Relaxed structures from a DFT study of AlCl3 adsorbed on bare TiC(100)

They can include metastable forms and reference structures, such as a clean host or a free molecule. Learned potentials proposed many of the starting structures, and made any amorphous part.

A slab (52 C and 52 Ti atoms), relaxed in r2SCAN+rVV10 with the first 52 atoms held:
104
Lattice="11.0156 0 0 0 11.0156 0 0 0 24" pbc="T T F"
C 0 0 5
Ti 2.118 0.424 5
C 4.237 0.847 5
Ti 6.355 1.271 5
C 8.473 1.695 5
Ti 10.592 2.118 5
C 1.695 2.542 5
Ti 3.813 2.966 5
C 5.931 3.389 5
Ti 8.05 3.813 5
C 10.168 4.237 5
Ti 1.271 4.66 5
C 3.389 5.084 5
Ti 5.508 5.508 5
C 7.626 5.931 5
Ti 9.745 6.355 5
C 0.847 6.779 5
Ti 2.966 7.203 5
C 5.084 7.626 5
Ti 7.203 8.05 5
C 9.321 8.473 5
Ti 0.424 8.897 5
C 2.542 9.321 5
Ti 4.66 9.745 5
C 6.779 10.168 5
Ti 8.897 10.592 5
Ti 0 0 7.16
C 2.118 0.424 7.16
Ti 4.237 0.847 7.16
C 6.355 1.271 7.16
Ti 8.473 1.695 7.16
C 10.592 2.118 7.16
Ti 1.695 2.542 7.16
C 3.813 2.966 7.16
Ti 5.931 3.389 7.16
C 8.05 3.813 7.16
Ti 10.168 4.237 7.16
C 1.271 4.66 7.16
Ti 3.389 5.084 7.16
C 5.508 5.508 7.16
Ti 7.626 5.931 7.16
C 9.745 6.355 7.16
Ti 0.847 6.779 7.16
C 2.966 7.203 7.16
Ti 5.084 7.626 7.16
C 7.203 8.05 7.16
Ti 9.321 8.473 7.16
C 0.424 8.897 7.16
Ti 2.542 9.321 7.16
C 4.66 9.745 7.16
Ti 6.779 10.168 7.16
C 8.897 10.592 7.16
C 0 0 9.321
Ti 2.118 0.424 9.295
C 4.237 0.847 9.321
Ti 6.355 1.271 9.295
C 8.473 1.695 9.321
Ti 10.592 2.118 9.295
C 1.695 2.542 9.321
Ti 3.813 2.966 9.295
C 5.931 3.389 9.321
Ti 8.05 3.813 9.295
C 10.168 4.237 9.321
Ti 1.271 4.66 9.295
C 3.389 5.084 9.321
Ti 5.508 5.508 9.295
C 7.626 5.931 9.321
Ti 9.745 6.355 9.295
C 0.847 6.779 9.321
Ti 2.966 7.202 9.295
C 5.084 7.626 9.321
Ti 7.202 8.05 9.295
C 9.321 8.473 9.321
Ti 0.424 8.897 9.295
C 2.542 9.321 9.321
Ti 4.66 9.745 9.295
C 6.779 10.168 9.321
Ti 8.897 10.592 9.295
Ti 0 0 11.399
Ti 4.237 0.847 11.399
Ti 8.473 1.695 11.399
Ti 1.695 2.542 11.399
Ti 5.931 3.389 11.399
Ti 10.168 4.237 11.399
Ti 3.389 5.084 11.399
Ti 7.626 5.931 11.399
Ti 0.847 6.779 11.399
Ti 5.084 7.626 11.399
Ti 9.321 8.473 11.399
Ti 2.542 9.321 11.399
Ti 6.779 10.168 11.399
C 2.118 0.424 11.504
C 6.355 1.271 11.504
C 10.592 2.118 11.504
C 3.813 2.966 11.504
C 8.05 3.813 11.504
C 1.271 4.66 11.504
C 5.508 5.508 11.504
C 9.745 6.355 11.504
C 2.966 7.202 11.504
C 7.202 8.05 11.504
C 0.424 8.897 11.504
C 4.66 9.745 11.504
C 8.897 10.592 11.504

A slab (1 Al, 52 C, 3 Cl and 52 Ti atoms), relaxed in rev-vdW-DF2 with the first 52 atoms held:
108
Lattice="11.0101 0 0 0 11.0101 0 0 0 27.986" pbc="T T F"
C 0 0 4.998
Ti 2.117 0.424 4.998
C 4.235 0.847 4.998
Ti 6.352 1.27 4.998
C 8.469 1.694 4.998
Ti 10.587 2.117 4.998
C 1.694 2.541 4.998
Ti 3.811 2.965 4.998
C 5.928 3.387 4.998
Ti 8.046 3.811 4.998
C 10.163 4.235 4.998
Ti 1.27 4.658 4.998
C 3.387 5.082 4.998
Ti 5.505 5.505 4.998
C 7.622 5.928 4.998
Ti 9.74 6.352 4.998
C 0.847 6.776 4.998
Ti 2.965 7.199 4.998
C 5.082 7.622 4.998
Ti 7.199 8.046 4.998
C 9.316 8.469 4.998
Ti 0.424 8.893 4.998
C 2.541 9.316 4.998
Ti 4.658 9.74 4.998
C 6.776 10.163 4.998
Ti 8.893 10.587 4.998
Ti 0 0 7.156
C 2.117 0.424 7.156
Ti 4.235 0.847 7.156
C 6.352 1.27 7.156
Ti 8.469 1.694 7.156
C 10.587 2.117 7.156
Ti 1.694 2.541 7.156
C 3.811 2.965 7.156
Ti 5.928 3.387 7.156
C 8.046 3.811 7.156
Ti 10.163 4.235 7.156
C 1.27 4.658 7.156
Ti 3.387 5.082 7.156
C 5.505 5.505 7.156
Ti 7.622 5.928 7.156
C 9.74 6.352 7.156
Ti 0.847 6.776 7.156
C 2.965 7.199 7.156
Ti 5.082 7.622 7.156
C 7.199 8.046 7.156
Ti 9.316 8.469 7.156
C 0.424 8.893 7.156
Ti 2.541 9.316 7.156
C 4.658 9.74 7.156
Ti 6.776 10.163 7.156
C 8.893 10.587 7.156
C 0 0.003 9.31
Ti 2.119 0.425 9.283
C 4.236 0.846 9.309
Ti 6.353 1.268 9.285
C 8.471 1.692 9.312
Ti 10.587 2.119 9.289
C 1.695 2.539 9.31
Ti 3.813 2.963 9.282
C 5.928 3.385 9.309
Ti 8.051 3.816 9.302
C 10.16 4.239 9.332
Ti 1.265 4.657 9.293
C 3.389 5.082 9.303
Ti 5.504 5.504 9.286
C 7.626 5.929 9.324
Ti 9.726 6.349 9.316
C 0.839 6.774 9.322
Ti 2.968 7.201 9.279
C 5.079 7.623 9.309
Ti 7.205 8.042 9.301
C 9.316 8.464 9.333
Ti 0.417 8.893 9.294
C 2.543 9.318 9.306
Ti 4.657 9.741 9.285
C 6.777 10.164 9.311
Ti 8.893 10.586 9.29
Ti 0.008 0.007 11.386
Ti 4.236 0.846 11.388
Ti 8.468 1.691 11.39
Ti 1.704 2.538 11.385
Ti 5.923 3.378 11.384
Ti 3.388 5.08 11.378
Ti 7.564 5.917 11.444
Ti 0.878 6.782 11.379
Ti 5.072 7.628 11.383
Ti 2.542 9.32 11.383
Ti 6.773 10.164 11.389
C 2.122 0.425 11.495
C 6.349 1.269 11.497
C 10.595 2.109 11.499
C 3.812 2.96 11.494
C 8.036 3.785 11.487
Ti 10.178 4.202 11.452
C 1.295 4.653 11.468
C 5.479 5.499 11.471
C 2.965 7.201 11.495
C 7.181 8.068 11.487
Ti 9.319 8.504 11.451
C 0.45 8.906 11.468
C 4.658 9.743 11.495
C 8.895 10.595 11.5
C 9.735 6.351 11.604
Al 9.469 6.293 13.592
Cl 7.387 5.89 14.096
Cl 10.554 4.558 14.287
Cl 9.845 8.294 14.307

A slab (1 Al, 52 C, 3 Cl and 52 Ti atoms), relaxed in vdW-DF2 with the first 52 atoms held:
108
Lattice="11.2415 0 0 0 11.2415 0 0 0 28.574" pbc="T T F"
C 0 0 5.103
Ti 2.161 0.433 5.103
C 4.324 0.864 5.103
Ti 6.485 1.297 5.103
C 8.647 1.73 5.103
Ti 10.809 2.161 5.103
C 1.73 2.594 5.103
Ti 3.891 3.027 5.103
C 6.053 3.459 5.103
Ti 8.215 3.891 5.103
C 10.376 4.324 5.103
Ti 1.297 4.755 5.103
C 3.459 5.188 5.103
Ti 5.621 5.621 5.103
C 7.782 6.053 5.103
Ti 9.945 6.485 5.103
C 0.864 6.918 5.103
Ti 3.027 7.351 5.103
C 5.188 7.782 5.103
Ti 7.351 8.215 5.103
C 9.512 8.647 5.103
Ti 0.433 9.079 5.103
C 2.594 9.512 5.103
Ti 4.755 9.945 5.103
C 6.918 10.376 5.103
Ti 9.079 10.809 5.103
Ti 0 0 7.307
C 2.161 0.433 7.307
Ti 4.324 0.864 7.307
C 6.485 1.297 7.307
Ti 8.647 1.73 7.307
C 10.809 2.161 7.307
Ti 1.73 2.594 7.307
C 3.891 3.027 7.307
Ti 6.053 3.459 7.307
C 8.215 3.891 7.307
Ti 10.376 4.324 7.307
C 1.297 4.755 7.307
Ti 3.459 5.188 7.307
C 5.621 5.621 7.307
Ti 7.782 6.053 7.307
C 9.945 6.485 7.307
Ti 0.864 6.918 7.307
C 3.027 7.351 7.307
Ti 5.188 7.782 7.307
C 7.351 8.215 7.307
Ti 9.512 8.647 7.307
C 0.433 9.079 7.307
Ti 2.594 9.512 7.307
C 4.755 9.945 7.307
Ti 6.918 10.376 7.307
C 9.079 10.809 7.307
C -0.001 0.004 9.508
Ti 2.164 0.434 9.475
C 4.323 0.864 9.505
Ti 6.485 1.294 9.475
C 8.649 1.726 9.504
Ti 10.811 2.158 9.473
C 1.731 2.591 9.504
Ti 3.893 3.025 9.475
C 6.051 3.457 9.507
Ti 8.216 3.899 9.496
C 10.373 4.333 9.527
Ti 1.296 4.758 9.487
C 3.462 5.189 9.503
Ti 5.622 5.62 9.483
C 7.79 6.056 9.531
Ti 9.929 6.495 9.504
C 0.855 6.917 9.527
Ti 3.032 7.352 9.474
C 5.184 7.781 9.509
Ti 7.361 8.207 9.505
C 9.512 8.639 9.532
Ti 0.423 9.076 9.496
C 2.598 9.512 9.504
Ti 4.754 9.944 9.476
C 6.918 10.378 9.508
Ti 9.079 10.808 9.484
Ti 0.011 0.013 11.616
Ti 4.322 0.863 11.618
Ti 8.645 1.728 11.615
Ti 1.738 2.594 11.616
Ti 6.046 3.443 11.614
Ti 10.392 4.288 11.63
Ti 3.464 5.183 11.614
Ti 0.903 6.918 11.628
Ti 5.179 7.79 11.618
Ti 2.593 9.516 11.616
Ti 6.907 10.38 11.617
C 2.166 0.434 11.721
C 6.481 1.295 11.722
C 10.815 2.163 11.726
C 3.892 3.022 11.721
C 8.209 3.86 11.697
C 1.315 4.741 11.688
C 5.603 5.613 11.711
Ti 7.726 6.034 11.704
C 3.026 7.348 11.726
C 7.323 8.234 11.711
Ti 9.508 8.705 11.705
C 0.462 9.097 11.697
C 4.754 9.947 11.722
C 9.079 10.825 11.713
C 9.949 6.481 11.914
Al 9.761 6.594 13.936
Cl 7.745 5.862 14.453
Cl 9.702 8.733 14.463
Cl 0.064 5.516 14.974

A slab (52 C and 52 Ti atoms), relaxed in rev-vdW-DF2 with the first 52 atoms held:
104
Lattice="11.0101 0 0 0 11.0101 0 0 0 27.986" pbc="T T F"
C 0 0 4.998
Ti 2.117 0.424 4.998
C 4.235 0.847 4.998
Ti 6.352 1.27 4.998
C 8.469 1.694 4.998
Ti 10.587 2.117 4.998
C 1.694 2.541 4.998
Ti 3.811 2.965 4.998
C 5.928 3.387 4.998
Ti 8.046 3.811 4.998
C 10.163 4.235 4.998
Ti 1.27 4.658 4.998
C 3.387 5.082 4.998
Ti 5.505 5.505 4.998
C 7.622 5.928 4.998
Ti 9.74 6.352 4.998
C 0.847 6.776 4.998
Ti 2.965 7.199 4.998
C 5.082 7.622 4.998
Ti 7.199 8.046 4.998
C 9.316 8.469 4.998
Ti 0.424 8.893 4.998
C 2.541 9.316 4.998
Ti 4.658 9.74 4.998
C 6.776 10.163 4.998
Ti 8.893 10.587 4.998
Ti 0 0 7.156
C 2.117 0.424 7.156
Ti 4.235 0.847 7.156
C 6.352 1.27 7.156
Ti 8.469 1.694 7.156
C 10.587 2.117 7.156
Ti 1.694 2.541 7.156
C 3.811 2.965 7.156
Ti 5.928 3.387 7.156
C 8.046 3.811 7.156
Ti 10.163 4.235 7.156
C 1.27 4.658 7.156
Ti 3.387 5.082 7.156
C 5.505 5.505 7.156
Ti 7.622 5.928 7.156
C 9.74 6.352 7.156
Ti 0.847 6.776 7.156
C 2.965 7.199 7.156
Ti 5.082 7.622 7.156
C 7.199 8.046 7.156
Ti 9.316 8.469 7.156
C 0.424 8.893 7.156
Ti 2.541 9.316 7.156
C 4.658 9.74 7.156
Ti 6.776 10.163 7.156
C 8.893 10.587 7.156
C 0 0 9.313
Ti 2.117 0.423 9.287
C 4.234 0.847 9.313
Ti 6.352 1.27 9.287
C 8.469 1.694 9.313
Ti 10.586 2.117 9.287
C 1.694 2.541 9.313
Ti 3.811 2.964 9.287
C 5.928 3.388 9.313
Ti 8.046 3.811 9.287
C 10.163 4.234 9.313
Ti 1.27 4.658 9.287
C 3.388 5.082 9.313
Ti 5.505 5.505 9.287
C 7.622 5.928 9.313
Ti 9.74 6.352 9.287
C 0.847 6.775 9.313
Ti 2.964 7.199 9.287
C 5.082 7.622 9.313
Ti 7.199 8.046 9.287
C 9.316 8.469 9.313
Ti 0.423 8.893 9.287
C 2.541 9.316 9.313
Ti 4.658 9.74 9.287
C 6.775 10.163 9.313
Ti 8.893 10.586 9.287
Ti 0 0 11.39
Ti 4.234 0.847 11.39
Ti 8.469 1.694 11.39
Ti 1.694 2.541 11.39
Ti 5.928 3.388 11.39
Ti 10.163 4.234 11.39
Ti 3.388 5.081 11.39
Ti 7.622 5.928 11.39
Ti 0.847 6.775 11.39
Ti 5.081 7.622 11.39
Ti 9.316 8.469 11.39
Ti 2.541 9.316 11.39
Ti 6.775 10.163 11.39
C 2.117 0.423 11.503
C 6.352 1.27 11.503
C 10.587 2.117 11.504
C 3.811 2.964 11.503
C 8.046 3.811 11.503
C 1.27 4.658 11.503
C 5.505 5.505 11.503
C 9.74 6.352 11.503
C 2.964 7.199 11.503
C 7.199 8.046 11.503
C 0.424 8.893 11.503
C 4.658 9.739 11.503
C 8.893 10.586 11.503

A slab (52 C and 52 Ti atoms), relaxed in vdW-DF2 with the first 52 atoms held:
104
Lattice="11.2415 0 0 0 11.2415 0 0 0 28.574" pbc="T T F"
C 0 0 5.103
Ti 2.161 0.433 5.103
C 4.324 0.864 5.103
Ti 6.485 1.297 5.103
C 8.647 1.73 5.103
Ti 10.809 2.161 5.103
C 1.73 2.594 5.103
Ti 3.891 3.027 5.103
C 6.053 3.459 5.103
Ti 8.215 3.891 5.103
C 10.376 4.324 5.103
Ti 1.297 4.755 5.103
C 3.459 5.188 5.103
Ti 5.621 5.621 5.103
C 7.782 6.053 5.103
Ti 9.945 6.485 5.103
C 0.864 6.918 5.103
Ti 3.027 7.351 5.103
C 5.188 7.782 5.103
Ti 7.351 8.215 5.103
C 9.512 8.647 5.103
Ti 0.433 9.079 5.103
C 2.594 9.512 5.103
Ti 4.755 9.945 5.103
C 6.918 10.376 5.103
Ti 9.079 10.809 5.103
Ti 0 0 7.307
C 2.161 0.433 7.307
Ti 4.324 0.864 7.307
C 6.485 1.297 7.307
Ti 8.647 1.73 7.307
C 10.809 2.161 7.307
Ti 1.73 2.594 7.307
C 3.891 3.027 7.307
Ti 6.053 3.459 7.307
C 8.215 3.891 7.307
Ti 10.376 4.324 7.307
C 1.297 4.755 7.307
Ti 3.459 5.188 7.307
C 5.621 5.621 7.307
Ti 7.782 6.053 7.307
C 9.945 6.485 7.307
Ti 0.864 6.918 7.307
C 3.027 7.351 7.307
Ti 5.188 7.782 7.307
C 7.351 8.215 7.307
Ti 9.512 8.647 7.307
C 0.433 9.079 7.307
Ti 2.594 9.512 7.307
C 4.755 9.945 7.307
Ti 6.918 10.376 7.307
C 9.079 10.809 7.307
C 0 0 9.513
Ti 2.162 0.432 9.481
C 4.324 0.865 9.513
Ti 6.485 1.297 9.481
C 8.647 1.729 9.513
Ti 10.809 2.162 9.481
C 1.729 2.594 9.513
Ti 3.891 3.026 9.481
C 6.053 3.459 9.513
Ti 8.215 3.891 9.481
C 10.377 4.324 9.513
Ti 1.297 4.756 9.481
C 3.459 5.188 9.513
Ti 5.621 5.621 9.481
C 7.782 6.053 9.513
Ti 9.944 6.485 9.481
C 0.865 6.918 9.513
Ti 3.026 7.35 9.481
C 5.188 7.782 9.513
Ti 7.35 8.215 9.481
C 9.512 8.647 9.513
Ti 0.432 9.08 9.481
C 2.594 9.512 9.513
Ti 4.756 9.944 9.481
C 6.918 10.376 9.513
Ti 9.08 10.809 9.481
Ti 0 0 11.623
Ti 4.323 0.865 11.623
Ti 8.647 1.729 11.623
Ti 1.729 2.594 11.623
Ti 6.053 3.459 11.623
Ti 10.376 4.323 11.623
Ti 3.459 5.188 11.623
Ti 7.782 6.053 11.623
Ti 0.865 6.918 11.623
Ti 5.188 7.782 11.623
Ti 9.512 8.647 11.623
Ti 2.594 9.512 11.623
Ti 6.918 10.376 11.623
C 2.162 0.432 11.731
C 6.485 1.297 11.731
C 10.809 2.162 11.731
C 3.891 3.026 11.731
C 8.215 3.891 11.731
C 1.297 4.756 11.731
C 5.621 5.621 11.731
C 9.944 6.485 11.731
C 3.027 7.35 11.731
C 7.35 8.215 11.731
C 0.432 9.08 11.731
C 4.756 9.944 11.731
C 9.08 10.809 11.731
